Relaxed surfaces of La2PbBi (Pmmn)

Miller indices refer to the conventional cell with roughly a = 4.8 Å, b = 4.6 Å, c = 25.5 Å. A slab's termination, or an adsorbate's site, needn't be the most stable one. Unless it was free, the lattice is the bulk crystal's, which may come from another functional.

A (001) slab (4 Bi, 8 La and 4 Pb atoms), relaxed in RPBE with the first 12 atoms held:
16
Lattice="4.6972 0 0 0 4.8207 0 0 0 38.3153" pbc="T T F"
La 3.523 3.616 6.662
Pb 1.174 1.205 6.915
Pb 3.523 1.205 9.337
La 1.174 3.616 9.836
La 3.523 1.205 12.711
Pb 1.174 3.616 13.203
Pb 3.523 3.616 15.572
La 1.174 1.205 15.977
Bi 1.174 1.205 19.231
La 3.523 3.616 19.221
Bi 3.523 3.616 22.53
La 1.174 1.205 22.587
Bi 1.174 1.205 25.903
La 3.523 3.616 25.929
La 1.174 1.205 29.155
Bi 3.523 3.616 29.345

A (001) slab (4 Bi, 8 La and 4 Pb atoms), relaxed in RPBE with the first 12 atoms held:
16
Lattice="4.6972 0 0 0 4.8207 0 0 0 38.3153" pbc="T T F"
Bi 3.523 3.616 6.483
La 1.174 1.205 6.645
Bi 1.174 1.205 9.879
La 3.523 3.616 9.935
La 1.174 1.205 13.229
Bi 3.523 3.616 13.285
Bi 1.174 1.205 16.585
La 3.523 3.616 16.594
La 1.174 1.205 19.838
Pb 3.523 3.616 20.243
Pb 1.174 3.616 22.613
La 3.523 1.205 23.105
La 1.174 3.616 25.99
Pb 3.523 1.205 26.478
Pb 1.174 1.205 28.906
La 3.523 3.616 29.157

A (001) slab with N added as an adsorbate (8 Bi, 16 La, 1 N and 8 Pb atoms), relaxed in RPBE with the first 24 atoms held:
33
Lattice="4.6972 4.8207 0 -4.6972 4.8207 0 0 0 38.3153" pbc="T T F"
Bi -1.174 3.616 6.483
Bi 3.523 3.616 6.483
La 1.174 1.205 6.645
La 1.174 6.026 6.645
Bi 1.174 1.205 9.879
La -1.174 3.616 9.935
La 3.523 3.616 9.935
Bi 1.174 6.026 9.879
La 1.174 1.205 13.229
La 1.174 6.026 13.229
Bi -1.174 3.616 13.285
Bi 3.523 3.616 13.285
Bi 1.174 1.205 16.585
La -1.174 3.616 16.594
La 3.523 3.616 16.594
Bi 1.174 6.026 16.585
La 1.174 1.205 19.838
La 1.174 6.026 19.838
Pb -1.174 3.616 20.243
Pb 3.523 3.616 20.243
Pb -3.523 3.616 22.613
Pb 1.174 3.616 22.613
La -1.174 1.205 23.105
La -1.174 6.026 23.105
La 1.174 3.599 26.018
La -3.523 3.733 26.045
Pb -1.095 6.091 26.502
Pb 3.444 6.091 26.502
N -3.523 3.923 28.394
Pb 1.174 5.547 28.945
Pb 1.174 1.521 28.974
La -1.517 3.511 29.245
La -0.832 8.331 29.245

A (001) slab with N added as an adsorbate (8 Bi, 16 La, 1 N and 8 Pb atoms), relaxed in RPBE with the first 24 atoms held:
33
Lattice="4.6972 4.8207 0 -4.6972 4.8207 0 0 0 38.3153" pbc="T T F"
Bi -1.174 3.616 6.483
Bi 3.523 3.616 6.483
La 1.174 1.205 6.645
La 1.174 6.026 6.645
Bi 1.174 1.205 9.879
La -1.174 3.616 9.935
La 3.523 3.616 9.935
Bi 1.174 6.026 9.879
La 1.174 1.205 13.229
La 1.174 6.026 13.229
Bi -1.174 3.616 13.285
Bi 3.523 3.616 13.285
Bi 1.174 1.205 16.585
La -1.174 3.616 16.594
La 3.523 3.616 16.594
Bi 1.174 6.026 16.585
La 1.174 1.205 19.838
La 1.174 6.026 19.838
Pb -1.174 3.616 20.243
Pb 3.523 3.616 20.243
Pb -3.523 3.616 22.613
Pb 1.174 3.616 22.613
La -1.174 1.205 23.105
La -1.174 6.026 23.105
La -3.502 3.626 26.071
La 1.2 3.598 26.071
Pb 3.518 6.026 26.332
Pb -1.152 6.02 26.521
Pb 1.577 6.021 28.713
Pb 0.856 1.198 28.879
La -1.143 4.08 29.522
La -1.144 7.966 29.518
N -1.624 6.022 30.301

A (001) slab (8 Bi, 16 La and 8 Pb atoms), relaxed in RPBE with the first 24 atoms held:
32
Lattice="4.6972 4.8207 0 -4.6972 4.8207 0 0 0 38.3153" pbc="T T F"
Bi -1.174 3.616 6.483
Bi 3.523 3.616 6.483
La 1.174 1.205 6.645
La 1.174 6.026 6.645
Bi 1.174 1.205 9.879
La -1.174 3.616 9.935
La 3.523 3.616 9.935
Bi 1.174 6.026 9.879
La 1.174 1.205 13.229
La 1.174 6.026 13.229
Bi -1.174 3.616 13.285
Bi 3.523 3.616 13.285
Bi 1.174 1.205 16.585
La -1.174 3.616 16.594
La 3.523 3.616 16.594
Bi 1.174 6.026 16.585
La 1.174 1.205 19.838
La 1.174 6.026 19.838
Pb -1.174 3.616 20.243
Pb 3.523 3.616 20.243
Pb -3.523 3.616 22.613
Pb 1.174 3.616 22.613
La -1.174 1.205 23.105
La -1.174 6.026 23.105
La 1.174 3.61 25.991
La 1.174 8.432 25.988
Pb -1.174 6.019 26.48
Pb 3.522 6.019 26.48
Pb -3.523 6.018 28.889
Pb 1.174 6.021 28.892
La -1.174 3.608 29.15
La -1.175 8.429 29.15
